Relaxed structures from a DFT study of Si on W's site in free-standing monolayer WSi2N4

They can include metastable forms and reference structures, such as a clean host or a free molecule. Learned potentials proposed many of the starting structures, and made any amorphous part.

A slab (N144Si73W35, charge -2), relaxed in HSE06:
252
Lattice="17.3367 0 0 -8.6683 15.014 0 0 0 23" pbc="T T F"
N 1.443 0.833 8.046
N 4.336 0.834 8.02
N 7.224 0.833 8.021
N 10.112 0.833 8.022
N 13 0.834 8.02
N 15.893 0.833 8.047
N 2.89 3.338 8.02
N 5.779 3.337 8.024
N 8.668 3.336 8.024
N 11.557 3.337 8.024
N 14.446 3.338 8.02
N -1.443 5.836 8.02
N 1.443 5.836 8.02
N 4.334 5.84 8.022
N 7.223 5.839 8.024
N 10.113 5.839 8.024
N 13.003 5.84 8.022
N -2.889 8.341 8.021
N 0 8.34 8.023
N 2.889 8.341 8.021
N 5.778 8.341 8.022
N 8.668 8.341 8.024
N 11.559 8.341 8.021
N -4.336 10.846 8.02
N -1.445 10.844 8.023
N 1.445 10.844 8.023
N 4.336 10.846 8.02
N 7.223 10.842 8.02
N 10.114 10.842 8.02
N -2.893 13.346 8.02
N 0 13.345 8.021
N 2.893 13.346 8.02
N 8.668 13.347 8.046
N 0 3.315 8.06
N -5.797 13.356 8.059
N 5.797 13.356 8.06
Si 2.885 1.666 8.532
Si 5.776 1.666 8.53
Si 8.668 1.666 8.528
Si 11.561 1.666 8.53
Si 14.452 1.666 8.532
Si -1.442 4.162 8.536
Si 1.442 4.162 8.536
Si 4.33 4.169 8.53
Si 7.222 4.17 8.529
Si 10.114 4.17 8.529
Si 13.006 4.169 8.53
Si -2.886 6.671 8.526
Si 0 6.668 8.529
Si 2.886 6.671 8.526
Si 5.777 6.674 8.528
Si 8.668 6.674 8.529
Si 11.56 6.674 8.528
Si -4.335 9.179 8.526
Si -1.445 9.175 8.528
Si 1.445 9.175 8.528
Si 4.334 9.179 8.526
Si 7.223 9.179 8.53
Si 10.113 9.179 8.53
Si -5.785 11.684 8.536
Si -2.894 11.68 8.528
Si 0 11.677 8.528
Si 2.893 11.68 8.529
Si 5.785 11.684 8.536
Si 8.668 11.683 8.532
Si -4.343 14.182 8.536
Si -1.448 14.178 8.526
Si 1.448 14.178 8.526
Si 4.343 14.182 8.536
Si 0 1.646 8.61
Si -7.243 14.191 8.609
Si 7.243 14.191 8.609
N 0 1.558 10.328
N 2.911 1.681 10.254
N 5.786 1.667 10.257
N 8.668 1.667 10.257
N 11.55 1.667 10.257
N 14.425 1.681 10.254
N -1.447 4.173 10.257
N 1.447 4.173 10.257
N 4.337 4.177 10.257
N 7.225 4.171 10.258
N 10.112 4.171 10.258
N 13 4.177 10.257
N -2.888 6.675 10.255
N 0 6.673 10.257
N 2.888 6.675 10.255
N 5.778 6.673 10.257
N 8.668 6.672 10.258
N 11.559 6.673 10.257
N -4.331 9.175 10.255
N -1.444 9.176 10.257
N 1.444 9.176 10.257
N 4.331 9.175 10.255
N 7.219 9.169 10.257
N 10.118 9.169 10.257
N -5.778 11.675 10.257
N -2.889 11.677 10.257
N 0 11.677 10.257
N 2.889 11.677 10.257
N 5.778 11.675 10.257
N 8.668 11.652 10.254
N -7.319 14.235 10.327
N -4.331 14.18 10.257
N -1.443 14.177 10.255
N 1.443 14.177 10.255
N 4.331 14.18 10.257
N 7.319 14.235 10.328
Si 0 0 11.5
W 2.893 0.024 11.5
W 14.443 0.024 11.5
W 1.467 2.494 11.5
W 4.342 2.507 11.5
W 7.225 2.502 11.5
W 10.111 2.502 11.5
W 12.994 2.507 11.5
W 15.869 2.494 11.5
W -2.886 5.007 11.5
W 0 4.998 11.5
W 2.885 5.007 11.5
W 5.779 5.007 11.5
W 8.668 5.005 11.5
W 11.557 5.007 11.5
W -4.332 7.508 11.5
W -1.444 7.507 11.5
W 1.444 7.507 11.5
W 4.332 7.508 11.5
W 7.222 7.505 11.5
W 10.114 7.505 11.5
W -5.775 10.012 11.5
W -2.889 10.01 11.5
W 0 10.009 11.5
W 2.889 10.01 11.5
W 5.775 10.012 11.5
W 8.668 10 11.5
W -4.34 12.515 11.5
W -1.445 12.511 11.5
W 1.445 12.511 11.5
W 4.34 12.515 11.5
W 7.242 12.496 11.5
W 10.094 12.496 11.5
W -2.89 15.01 11.5
W 0 15.011 11.5
W 2.89 15.01 11.5
N 0 1.558 12.673
N 2.911 1.681 12.746
N 5.786 1.667 12.743
N 8.668 1.667 12.743
N 11.55 1.667 12.743
N 14.425 1.681 12.746
N -1.447 4.173 12.743
N 1.447 4.173 12.743
N 4.337 4.177 12.743
N 7.225 4.171 12.742
N 10.112 4.171 12.742
N 13 4.177 12.743
N -2.888 6.675 12.745
N 0 6.673 12.743
N 2.888 6.675 12.745
N 5.778 6.673 12.743
N 8.668 6.672 12.742
N 11.559 6.673 12.743
N -4.331 9.175 12.745
N -1.444 9.176 12.743
N 1.444 9.176 12.743
N 4.331 9.175 12.745
N 7.219 9.169 12.743
N 10.118 9.169 12.743
N -5.778 11.675 12.743
N -2.889 11.677 12.743
N 0 11.677 12.743
N 2.889 11.677 12.743
N 5.778 11.675 12.743
N 8.668 11.652 12.746
N -7.319 14.235 12.672
N -4.331 14.18 12.743
N -1.443 14.177 12.745
N 1.443 14.177 12.745
N 4.331 14.18 12.743
N 7.318 14.235 12.672
Si 0 1.646 14.391
Si -7.243 14.191 14.39
Si 7.243 14.191 14.391
Si 2.885 1.666 14.468
Si 5.776 1.666 14.47
Si 8.668 1.666 14.472
Si 11.561 1.666 14.471
Si 14.452 1.666 14.468
Si -1.442 4.162 14.464
Si 1.442 4.162 14.464
Si 4.33 4.169 14.471
Si 7.222 4.17 14.471
Si 10.114 4.17 14.471
Si 13.006 4.169 14.471
Si -2.886 6.671 14.474
Si 0 6.668 14.472
Si 2.886 6.671 14.474
Si 5.777 6.674 14.472
Si 8.668 6.674 14.471
Si 11.56 6.674 14.472
Si -4.335 9.179 14.474
Si -1.445 9.175 14.472
Si 1.445 9.175 14.473
Si 4.334 9.179 14.474
Si 7.223 9.179 14.47
Si 10.113 9.179 14.47
Si -5.785 11.684 14.464
Si -2.894 11.68 14.471
Si 0 11.677 14.472
Si 2.893 11.68 14.472
Si 5.785 11.684 14.464
Si 8.668 11.683 14.468
Si -4.343 14.182 14.464
Si -1.448 14.178 14.474
Si 1.448 14.178 14.474
Si 4.343 14.182 14.464
N 0 3.315 14.941
N -5.797 13.356 14.94
N 5.797 13.356 14.941
N 1.444 0.833 14.954
N 4.336 0.834 14.98
N 7.224 0.833 14.979
N 10.112 0.833 14.979
N 13 0.834 14.98
N 15.893 0.833 14.954
N 2.89 3.338 14.98
N 5.779 3.337 14.976
N 8.668 3.336 14.976
N 11.557 3.337 14.976
N 14.446 3.338 14.98
N -1.443 5.835 14.98
N 1.443 5.835 14.98
N 4.334 5.84 14.979
N 7.223 5.839 14.976
N 10.113 5.839 14.976
N 13.003 5.84 14.979
N -2.889 8.341 14.979
N 0 8.34 14.977
N 2.889 8.341 14.979
N 5.778 8.341 14.979
N 8.668 8.341 14.976
N 11.559 8.341 14.979
N -4.336 10.846 14.98
N -1.445 10.844 14.977
N 1.445 10.844 14.977
N 4.336 10.846 14.98
N 7.223 10.842 14.98
N 10.114 10.842 14.98
N -2.893 13.346 14.98
N 0 13.345 14.979
N 2.893 13.346 14.98
N 8.668 13.347 14.954

A slab (N144Si73W35, charge +2, net moment 2 μB), relaxed in HSE06:
252
Lattice="17.3367 0 0 -8.6683 15.014 0 0 0 23" pbc="T T F"
N 4.332 0.835 8.045
N 7.223 0.834 8.04
N 10.113 0.834 8.04
N 13.004 0.835 8.046
N 2.889 3.334 8.046
N 5.779 3.337 8.039
N 8.668 3.336 8.04
N 11.557 3.337 8.039
N 14.447 3.334 8.046
N -1.444 5.834 8.041
N 1.444 5.834 8.041
N 4.334 5.838 8.04
N 7.223 5.839 8.04
N 10.113 5.839 8.04
N 13.003 5.838 8.04
N -2.89 8.341 8.04
N 0 8.34 8.041
N 2.89 8.341 8.04
N 5.779 8.342 8.04
N 8.668 8.341 8.039
N 11.557 8.342 8.04
N -4.338 10.847 8.041
N -1.446 10.844 8.041
N 1.446 10.844 8.041
N 4.338 10.847 8.041
N 7.226 10.844 8.046
N 10.111 10.844 8.045
N -2.894 13.347 8.041
N 0 13.346 8.04
N 2.894 13.347 8.041
N 1.441 0.832 8.064
N 15.895 0.832 8.064
N 0 3.317 8.08
N 8.668 13.35 8.064
N -5.796 13.355 8.08
N 5.795 13.355 8.08
Si 2.887 1.667 8.518
Si 5.781 1.67 8.519
Si 8.668 1.669 8.519
Si 11.556 1.67 8.519
Si 14.45 1.667 8.518
Si -1.446 4.168 8.52
Si 1.446 4.168 8.52
Si 4.337 4.171 8.519
Si 7.224 4.171 8.519
Si 10.112 4.171 8.519
Si 13 4.171 8.519
Si -2.89 6.672 8.519
Si 0 6.672 8.52
Si 2.89 6.672 8.519
Si 5.779 6.673 8.519
Si 8.668 6.672 8.519
Si 11.557 6.673 8.519
Si -4.335 9.175 8.519
Si -1.445 9.175 8.52
Si 1.445 9.175 8.52
Si 4.335 9.175 8.519
Si 7.224 9.173 8.519
Si 10.112 9.173 8.519
Si -5.782 11.678 8.52
Si -2.89 11.678 8.52
Si 0 11.678 8.52
Si 2.89 11.678 8.52
Si 5.782 11.677 8.52
Si 8.668 11.68 8.518
Si -4.336 14.182 8.52
Si -1.445 14.18 8.518
Si 1.445 14.18 8.519
Si 4.335 14.182 8.52
Si 0 1.651 8.573
Si -7.238 14.188 8.573
Si 7.238 14.188 8.573
N 0 1.582 10.327
N 2.885 1.666 10.267
N 5.781 1.669 10.26
N 8.668 1.669 10.26
N 11.556 1.67 10.26
N 14.452 1.666 10.267
N -1.447 4.172 10.264
N 1.447 4.172 10.264
N 4.336 4.171 10.26
N 7.223 4.171 10.26
N 10.113 4.17 10.26
N 13 4.171 10.26
N -2.89 6.673 10.26
N 0 6.673 10.261
N 2.889 6.673 10.26
N 5.779 6.673 10.26
N 8.668 6.673 10.26
N 11.557 6.673 10.26
N -4.334 9.175 10.26
N -1.445 9.175 10.261
N 1.445 9.175 10.261
N 4.334 9.175 10.26
N 7.224 9.173 10.26
N 10.113 9.173 10.26
N -5.779 11.675 10.264
N -2.889 11.677 10.261
N 0 11.678 10.261
N 2.889 11.677 10.261
N 5.779 11.675 10.264
N 8.668 11.683 10.267
N -7.298 14.222 10.327
N -4.332 14.181 10.264
N -1.444 14.18 10.26
N 1.444 14.18 10.26
N 4.332 14.181 10.264
N 7.298 14.222 10.327
Si 0 -0.001 11.5
W 5.785 0.005 11.5
W 8.668 -0.001 11.5
W 11.551 0.005 11.5
W -1.448 2.527 11.5
W 1.447 2.527 11.5
W 4.334 2.502 11.5
W 7.226 2.503 11.5
W 10.11 2.503 11.5
W 13.003 2.502 11.5
W 0 5.006 11.5
W 2.897 5.008 11.5
W 5.78 5.007 11.5
W 8.668 5.005 11.5
W 11.556 5.007 11.5
W 14.44 5.008 11.5
W -4.334 7.507 11.5
W -1.445 7.508 11.5
W 1.444 7.508 11.5
W 4.333 7.507 11.5
W 7.223 7.505 11.5
W 10.114 7.505 11.5
W -2.888 10.009 11.5
W 0 10.009 11.5
W 2.888 10.009 11.5
W 5.78 10.001 11.5
W 8.668 10.01 11.5
W 11.557 10.001 11.5
W -7.204 12.497 11.5
W -4.333 12.511 11.5
W -1.444 12.511 11.5
W 1.443 12.511 11.5
W 4.333 12.511 11.5
W 7.203 12.497 11.5
W -5.756 15.004 11.5
W 5.756 15.004 11.5
N 0 1.582 12.673
N 2.885 1.666 12.733
N 5.781 1.669 12.74
N 8.668 1.669 12.74
N 11.556 1.67 12.74
N 14.452 1.666 12.733
N -1.447 4.172 12.736
N 1.447 4.172 12.736
N 4.336 4.171 12.74
N 7.223 4.17 12.74
N 10.113 4.17 12.74
N 13 4.171 12.74
N -2.89 6.673 12.74
N 0 6.673 12.739
N 2.889 6.673 12.74
N 5.779 6.673 12.74
N 8.668 6.673 12.74
N 11.557 6.673 12.74
N -4.334 9.175 12.74
N -1.445 9.175 12.739
N 1.445 9.175 12.739
N 4.334 9.175 12.74
N 7.224 9.173 12.74
N 10.113 9.173 12.74
N -5.779 11.675 12.736
N -2.889 11.677 12.739
N 0 11.678 12.739
N 2.889 11.677 12.739
N 5.779 11.675 12.736
N 8.668 11.683 12.732
N -7.298 14.223 12.673
N -4.332 14.181 12.736
N -1.444 14.18 12.74
N 1.444 14.18 12.74
N 4.332 14.181 12.736
N 7.297 14.222 12.673
Si 0 1.651 14.427
Si -7.238 14.188 14.427
Si 7.238 14.188 14.427
Si 2.887 1.667 14.482
Si 5.781 1.67 14.481
Si 8.668 1.669 14.481
Si 11.556 1.67 14.481
Si 14.45 1.667 14.482
Si -1.446 4.168 14.48
Si 1.446 4.168 14.48
Si 4.337 4.171 14.481
Si 7.224 4.171 14.481
Si 10.112 4.171 14.481
Si 13 4.171 14.481
Si -2.89 6.672 14.481
Si 0 6.672 14.48
Si 2.89 6.672 14.481
Si 5.779 6.673 14.481
Si 8.668 6.672 14.481
Si 11.557 6.673 14.481
Si -4.335 9.175 14.481
Si -1.445 9.175 14.48
Si 1.445 9.175 14.48
Si 4.335 9.175 14.481
Si 7.224 9.173 14.481
Si 10.112 9.173 14.481
Si -5.782 11.677 14.48
Si -2.89 11.678 14.48
Si 0 11.678 14.48
Si 2.89 11.678 14.48
Si 5.782 11.678 14.48
Si 8.668 11.68 14.482
Si -4.336 14.182 14.48
Si -1.445 14.18 14.481
Si 1.445 14.18 14.481
Si 4.336 14.182 14.48
N 1.441 0.832 14.936
N 15.895 0.832 14.936
N 0 3.317 14.92
N 8.668 13.35 14.936
N -5.796 13.355 14.92
N 5.795 13.355 14.92
N 4.332 0.835 14.954
N 7.223 0.834 14.96
N 10.113 0.834 14.96
N 13.004 0.835 14.955
N 2.89 3.334 14.955
N 5.779 3.337 14.961
N 8.668 3.336 14.96
N 11.557 3.337 14.961
N 14.447 3.334 14.955
N -1.444 5.834 14.959
N 1.444 5.834 14.959
N 4.334 5.838 14.96
N 7.223 5.839 14.96
N 10.113 5.839 14.96
N 13.003 5.838 14.96
N -2.89 8.341 14.96
N 0 8.34 14.959
N 2.89 8.341 14.96
N 5.779 8.342 14.96
N 8.668 8.341 14.961
N 11.557 8.342 14.96
N -4.338 10.847 14.958
N -1.446 10.844 14.958
N 1.446 10.844 14.959
N 4.338 10.847 14.959
N 7.226 10.844 14.954
N 10.111 10.844 14.954
N -2.894 13.347 14.959
N 0 13.346 14.96
N 2.894 13.347 14.959

A slab (N144Si73W35, charge +1, net moment 1 μB), relaxed in rev-vdW-DF2:
252
Lattice="17.4433 0 0 -8.7216 15.1063 0 0 0 23" pbc="T T F"
N 1.451 0.836 8.033
N 4.36 0.84 8.015
N 7.268 0.839 8.011
N 10.175 0.839 8.01
N 13.083 0.84 8.013
N 15.995 0.836 8.038
N 0 3.339 8.049
N 2.907 3.355 8.016
N 5.815 3.357 8.01
N 8.722 3.357 8.011
N 11.629 3.357 8.01
N 14.536 3.356 8.013
N -1.452 5.869 8.014
N 1.453 5.87 8.012
N 4.361 5.874 8.01
N 7.268 5.874 8.011
N 10.175 5.875 8.011
N 13.083 5.874 8.01
N -2.907 8.392 8.01
N 0 8.391 8.011
N 2.907 8.392 8.011
N 5.815 8.393 8.01
N 8.722 8.392 8.01
N 11.629 8.392 8.011
N -4.364 10.913 8.012
N -1.455 10.911 8.013
N 1.454 10.91 8.011
N 4.364 10.913 8.011
N 7.27 10.911 8.016
N 10.175 10.91 8.014
N -2.911 13.429 8.012
N 0 13.428 8.01
N 2.912 13.429 8.014
N 5.83 13.436 8.049
N 8.723 13.431 8.032
N -5.83 13.437 8.05
Si 2.904 1.676 8.501
Si 5.815 1.68 8.501
Si 8.722 1.679 8.5
Si 11.628 1.679 8.5
Si 14.538 1.677 8.499
Si -1.455 4.192 8.508
Si 1.454 4.193 8.505
Si 4.362 4.196 8.5
Si 7.268 4.196 8.501
Si 10.175 4.196 8.501
Si 13.082 4.196 8.5
Si -2.907 6.713 8.5
Si 0 6.712 8.501
Si 2.907 6.713 8.5
Si 5.814 6.714 8.5
Si 8.722 6.713 8.501
Si 11.629 6.713 8.5
Si -4.361 9.232 8.5
Si -1.454 9.231 8.501
Si 1.454 9.231 8.501
Si 4.362 9.232 8.5
Si 7.269 9.23 8.5
Si 10.175 9.23 8.501
Si 0 11.75 8.501
Si 2.909 11.75 8.501
Si 5.818 11.75 8.505
Si -5.818 11.75 8.504
Si -2.909 11.75 8.502
Si 8.723 11.753 8.5
Si -4.363 14.269 8.504
Si -1.454 14.267 8.5
Si 1.455 14.267 8.5
Si 4.364 14.27 8.507
Si 0.002 1.663 8.557
Si -7.282 14.275 8.562
Si 7.283 14.272 8.556
N 5.816 1.68 10.248
N 8.722 1.679 10.248
N 11.626 1.677 10.247
N 14.531 1.682 10.248
N 4.363 4.199 10.247
N 7.268 4.195 10.248
N 10.174 4.197 10.248
N 13.082 4.199 10.248
N -2.908 6.714 10.247
N 0.001 6.716 10.248
N 2.907 6.713 10.248
N 5.814 6.714 10.247
N 8.723 6.714 10.248
N 11.629 6.713 10.248
N -4.359 9.231 10.247
N -1.454 9.231 10.248
N 1.453 9.232 10.248
N 4.361 9.232 10.248
N 7.266 9.228 10.247
N 10.174 9.229 10.248
N -2.908 11.75 10.249
N 2.905 11.747 10.248
N 0.001 11.75 10.248
N -1.453 14.266 10.247
N 1.453 14.267 10.247
N 0.011 1.606 10.312
N 2.91 1.67 10.253
N -1.455 4.193 10.255
N 1.452 4.199 10.253
N -5.814 11.746 10.252
N 5.811 11.749 10.252
N 8.73 11.751 10.252
N -7.346 14.312 10.317
N -4.358 14.269 10.252
N 4.363 14.27 10.255
N 7.337 14.294 10.312
W 2.926 -0.001 11.5
W 5.819 0.003 11.5
W 8.721 -0.001 11.5
W 11.625 0.003 11.5
W 14.532 0.007 11.5
Si 17.44 0 11.501
W 1.451 2.534 11.5
W 4.36 2.518 11.5
W 7.271 2.518 11.5
W 10.174 2.518 11.5
W 13.081 2.518 11.5
W 15.981 2.517 11.5
W -0.001 5.037 11.5
W 2.914 5.037 11.5
W 5.815 5.038 11.5
W 8.721 5.036 11.5
W 11.628 5.037 11.5
W 14.532 5.038 11.5
W -4.36 7.554 11.5
W -1.453 7.553 11.5
W 1.453 7.555 11.5
W 4.36 7.554 11.5
W 7.267 7.551 11.5
W 10.177 7.551 11.5
W -2.906 10.07 11.5
W 0 10.071 11.5
W 2.905 10.071 11.5
W 5.817 10.065 11.5
W 8.721 10.072 11.5
W 11.628 10.065 11.5
W -7.258 12.573 11.5
W -4.362 12.589 11.5
W -1.453 12.588 11.5
W 1.453 12.588 11.5
W 4.359 12.588 11.5
W 7.253 12.583 11.499
N 0.011 1.606 12.688
N 2.91 1.67 12.747
N -1.455 4.193 12.745
N 1.452 4.199 12.748
N -5.815 11.746 12.748
N 5.811 11.749 12.747
N 8.73 11.751 12.747
N -7.345 14.312 12.683
N -4.358 14.269 12.748
N 4.363 14.27 12.745
N 7.337 14.294 12.687
N 5.816 1.68 12.752
N 8.722 1.679 12.752
N 11.626 1.677 12.753
N 14.53 1.682 12.752
N 4.363 4.199 12.753
N 7.268 4.195 12.752
N 10.175 4.197 12.752
N 13.082 4.199 12.753
N -2.908 6.714 12.753
N 0.001 6.717 12.752
N 2.907 6.713 12.752
N 5.814 6.714 12.753
N 8.723 6.714 12.752
N 11.629 6.713 12.752
N -4.359 9.232 12.753
N -1.454 9.231 12.752
N 1.453 9.232 12.752
N 4.361 9.232 12.752
N 7.267 9.228 12.753
N 10.174 9.23 12.752
N -2.908 11.75 12.751
N 2.905 11.747 12.752
N 0.001 11.75 12.752
N -1.453 14.266 12.753
N 1.453 14.267 12.752
Si 0.002 1.663 14.444
Si -7.282 14.276 14.438
Si 7.283 14.273 14.443
Si 2.905 1.676 14.499
Si 5.815 1.68 14.499
Si 8.722 1.679 14.5
Si 11.628 1.679 14.5
Si 14.538 1.677 14.502
Si -1.455 4.192 14.493
Si 1.455 4.193 14.495
Si 4.362 4.196 14.5
Si 7.268 4.196 14.499
Si 10.175 4.196 14.499
Si 13.082 4.196 14.5
Si -2.907 6.713 14.5
Si 0 6.712 14.499
Si 2.907 6.713 14.5
Si 5.814 6.714 14.5
Si 8.722 6.713 14.499
Si 11.629 6.714 14.499
Si -4.361 9.232 14.5
Si -1.454 9.231 14.499
Si 1.454 9.232 14.499
Si 4.362 9.233 14.5
Si 7.269 9.231 14.5
Si 10.175 9.23 14.499
Si 0 11.75 14.499
Si -5.818 11.751 14.496
Si -2.909 11.75 14.498
Si 2.909 11.75 14.499
Si 5.818 11.75 14.495
Si 8.723 11.753 14.499
Si -4.363 14.269 14.496
Si -1.454 14.267 14.5
Si 1.455 14.268 14.5
Si 4.364 14.271 14.492
N -5.83 13.437 14.95
N 1.452 0.837 14.968
N 4.36 0.84 14.985
N 7.268 0.839 14.989
N 10.176 0.839 14.99
N 13.083 0.84 14.987
N 15.994 0.837 14.962
N 0 3.339 14.952
N 2.907 3.355 14.984
N 5.815 3.357 14.99
N 8.722 3.357 14.989
N 11.629 3.357 14.99
N 14.536 3.356 14.987
N -1.452 5.869 14.987
N 1.453 5.87 14.989
N 4.361 5.874 14.99
N 7.268 5.875 14.989
N 10.175 5.875 14.989
N 13.083 5.874 14.99
N -2.907 8.392 14.99
N 0 8.391 14.989
N 2.908 8.392 14.989
N 5.815 8.393 14.99
N 8.722 8.392 14.99
N 11.629 8.393 14.989
N -4.364 10.913 14.988
N -1.455 10.911 14.987
N 1.455 10.911 14.989
N 4.364 10.913 14.988
N 7.27 10.911 14.983
N 10.175 10.91 14.985
N -2.911 13.429 14.988
N 0 13.428 14.99
N 2.912 13.43 14.986
N 5.83 13.437 14.951
N 8.723 13.432 14.967

A slab (N144Si73W35), relaxed in rev-vdW-DF2:
252
Lattice="17.4433 0 0 -8.7216 15.1063 0 0 0 23" pbc="T T F"
N 1.45 0.837 8.03
N 4.36 0.84 8.009
N 7.268 0.839 8.006
N 10.175 0.839 8.006
N 13.083 0.839 8.009
N 15.993 0.837 8.03
N 0 3.34 8.044
N 2.907 3.356 8.009
N 5.815 3.357 8.007
N 8.722 3.357 8.007
N 11.629 3.357 8.007
N 14.536 3.356 8.009
N -1.453 5.87 8.009
N 1.452 5.87 8.009
N 4.361 5.875 8.006
N 7.268 5.875 8.007
N 10.175 5.875 8.007
N 13.083 5.874 8.007
N -2.908 8.392 8.006
N 0 8.391 8.007
N 2.907 8.392 8.006
N 5.814 8.393 8.007
N 8.722 8.392 8.006
N 11.629 8.393 8.007
N -4.364 10.913 8.009
N -1.455 10.91 8.007
N 1.454 10.91 8.007
N 4.364 10.913 8.009
N 7.268 10.911 8.009
N 10.174 10.911 8.009
N -5.83 13.437 8.044
N -2.912 13.429 8.008
N 0 13.428 8.006
N 2.912 13.429 8.008
N 5.829 13.436 8.044
N 8.721 13.432 8.03
Si 2.904 1.677 8.505
Si 5.814 1.679 8.504
Si 8.722 1.678 8.503
Si 11.63 1.678 8.504
Si 14.54 1.676 8.505
Si -1.454 4.191 8.511
Si 1.454 4.191 8.511
Si 4.361 4.196 8.504
Si 7.268 4.196 8.504
Si 10.175 4.196 8.504
Si 13.083 4.195 8.504
Si -2.907 6.712 8.503
Si 0 6.711 8.504
Si 2.906 6.713 8.503
Si 5.814 6.714 8.504
Si 8.722 6.714 8.504
Si 11.629 6.714 8.504
Si -4.362 9.233 8.503
Si -1.454 9.231 8.504
Si 1.454 9.231 8.504
Si 4.362 9.233 8.503
Si 7.268 9.232 8.504
Si 10.175 9.232 8.504
Si 0 11.75 8.504
Si -5.819 11.752 8.511
Si -2.909 11.751 8.504
Si 2.909 11.75 8.504
Si 5.819 11.752 8.511
Si 8.721 11.754 8.505
Si -4.365 14.27 8.511
Si -1.455 14.267 8.503
Si 1.455 14.267 8.503
Si 4.365 14.27 8.511
Si 0 1.663 8.566
Si -7.282 14.275 8.566
Si 7.281 14.275 8.565
N 2.912 1.681 10.248
N 5.817 1.678 10.247
N 8.722 1.678 10.247
N 11.626 1.678 10.247
N 14.533 1.68 10.249
N 4.362 4.199 10.247
N 7.268 4.197 10.248
N 10.175 4.196 10.248
N 13.081 4.198 10.248
N -2.907 6.715 10.247
N 0 6.716 10.248
N 2.907 6.715 10.247
N 5.814 6.714 10.247
N 8.722 6.714 10.248
N 11.629 6.714 10.247
N -4.36 9.232 10.247
N -1.454 9.232 10.248
N 1.453 9.232 10.248
N 4.36 9.232 10.247
N 7.266 9.23 10.247
N 10.176 9.23 10.247
N -2.905 11.748 10.248
N 0 11.749 10.248
N 2.905 11.748 10.248
N 8.721 11.746 10.249
N -1.453 14.266 10.247
N 1.453 14.266 10.247
N 0 1.598 10.314
N -1.454 4.197 10.254
N 1.454 4.197 10.254
N -5.814 11.749 10.254
N 5.814 11.748 10.254
N -7.337 14.307 10.313
N -4.36 14.267 10.254
N 4.36 14.267 10.254
N 7.336 14.306 10.314
Si 0 0 11.499
W 2.912 0.005 11.5
W 5.817 0.001 11.5
W 8.722 -0.001 11.5
W 11.626 0.001 11.5
W 14.531 0.004 11.5
W 1.46 2.519 11.5
W 4.362 2.519 11.5
W 7.27 2.517 11.5
W 10.174 2.517 11.5
W 13.082 2.518 11.5
W 15.983 2.519 11.5
W 0 5.037 11.5
W 2.91 5.037 11.5
W 5.815 5.037 11.5
W 8.722 5.036 11.5
W 11.629 5.037 11.5
W 14.534 5.037 11.5
W -4.36 7.554 11.5
W -1.453 7.554 11.5
W 1.453 7.554 11.5
W 4.36 7.554 11.5
W 7.267 7.553 11.5
W 10.176 7.552 11.5
W -2.906 10.071 11.5
W 0 10.071 11.5
W 2.906 10.071 11.5
W 5.814 10.068 11.5
W 8.721 10.07 11.5
W 11.629 10.068 11.5
W -4.36 12.588 11.5
W -1.453 12.587 11.5
W 1.453 12.587 11.5
W 4.359 12.588 11.5
W 7.269 12.582 11.5
W 10.174 12.582 11.5
N 0 1.599 12.686
N -1.454 4.197 12.746
N 1.454 4.197 12.746
N -5.814 11.749 12.746
N 5.814 11.748 12.746
N -7.337 14.307 12.686
N -4.36 14.267 12.746
N 4.36 14.267 12.746
N 7.335 14.306 12.686
N 2.912 1.681 12.752
N 5.818 1.678 12.753
N 8.722 1.678 12.753
N 11.626 1.678 12.753
N 14.533 1.68 12.751
N 4.362 4.199 12.753
N 7.268 4.196 12.752
N 10.175 4.196 12.752
N 13.081 4.198 12.753
N -2.907 6.715 12.753
N 0 6.716 12.752
N 2.907 6.715 12.753
N 5.814 6.714 12.753
N 8.722 6.714 12.752
N 11.629 6.714 12.753
N -4.36 9.232 12.753
N -1.454 9.232 12.752
N 1.453 9.232 12.752
N 4.36 9.232 12.753
N 7.266 9.23 12.753
N 10.176 9.23 12.753
N -2.905 11.748 12.752
N 0 11.749 12.752
N 2.905 11.748 12.752
N 8.721 11.746 12.751
N -1.453 14.266 12.753
N 1.453 14.266 12.753
Si 0 1.663 14.434
Si -7.282 14.275 14.434
Si 7.281 14.275 14.434
Si 2.904 1.677 14.495
Si 5.814 1.679 14.496
Si 8.722 1.678 14.497
Si 11.63 1.678 14.497
Si 14.54 1.676 14.495
Si -1.454 4.191 14.489
Si 1.454 4.191 14.489
Si 4.361 4.196 14.496
Si 7.268 4.196 14.496
Si 10.175 4.196 14.496
Si 13.083 4.195 14.496
Si -2.906 6.712 14.497
Si 0 6.711 14.496
Si 2.906 6.713 14.497
Si 5.814 6.714 14.497
Si 8.722 6.714 14.496
Si 11.629 6.714 14.497
Si -4.362 9.233 14.497
Si -1.454 9.231 14.496
Si 1.454 9.231 14.496
Si 4.361 9.233 14.497
Si 7.268 9.232 14.496
Si 10.175 9.232 14.496
Si 0 11.75 14.496
Si -5.819 11.752 14.489
Si -2.909 11.751 14.496
Si 2.909 11.75 14.496
Si 5.819 11.752 14.489
Si 8.721 11.754 14.495
Si -4.365 14.27 14.489
Si -1.455 14.267 14.497
Si 1.455 14.267 14.497
Si 4.365 14.27 14.489
N 1.45 0.837 14.969
N 4.36 0.84 14.991
N 7.268 0.839 14.994
N 10.175 0.839 14.994
N 13.083 0.839 14.991
N 15.993 0.837 14.97
N 0 3.339 14.956
N 2.907 3.356 14.991
N 5.815 3.357 14.993
N 8.722 3.357 14.993
N 11.629 3.357 14.994
N 14.536 3.356 14.991
N -1.453 5.87 14.991
N 1.452 5.87 14.992
N 4.361 5.875 14.994
N 7.268 5.875 14.993
N 10.175 5.875 14.993
N 13.083 5.874 14.994
N -2.907 8.392 14.993
N 0 8.391 14.993
N 2.907 8.392 14.994
N 5.814 8.393 14.994
N 8.722 8.392 14.993
N 11.629 8.393 14.993
N -4.364 10.913 14.991
N -1.455 10.91 14.993
N 1.454 10.91 14.993
N 4.364 10.913 14.992
N 7.268 10.911 14.991
N 10.174 10.911 14.99
N -5.83 13.437 14.956
N -2.912 13.429 14.991
N 0 13.428 14.994
N 2.912 13.429 14.992
N 5.83 13.436 14.956
N 8.721 13.432 14.97
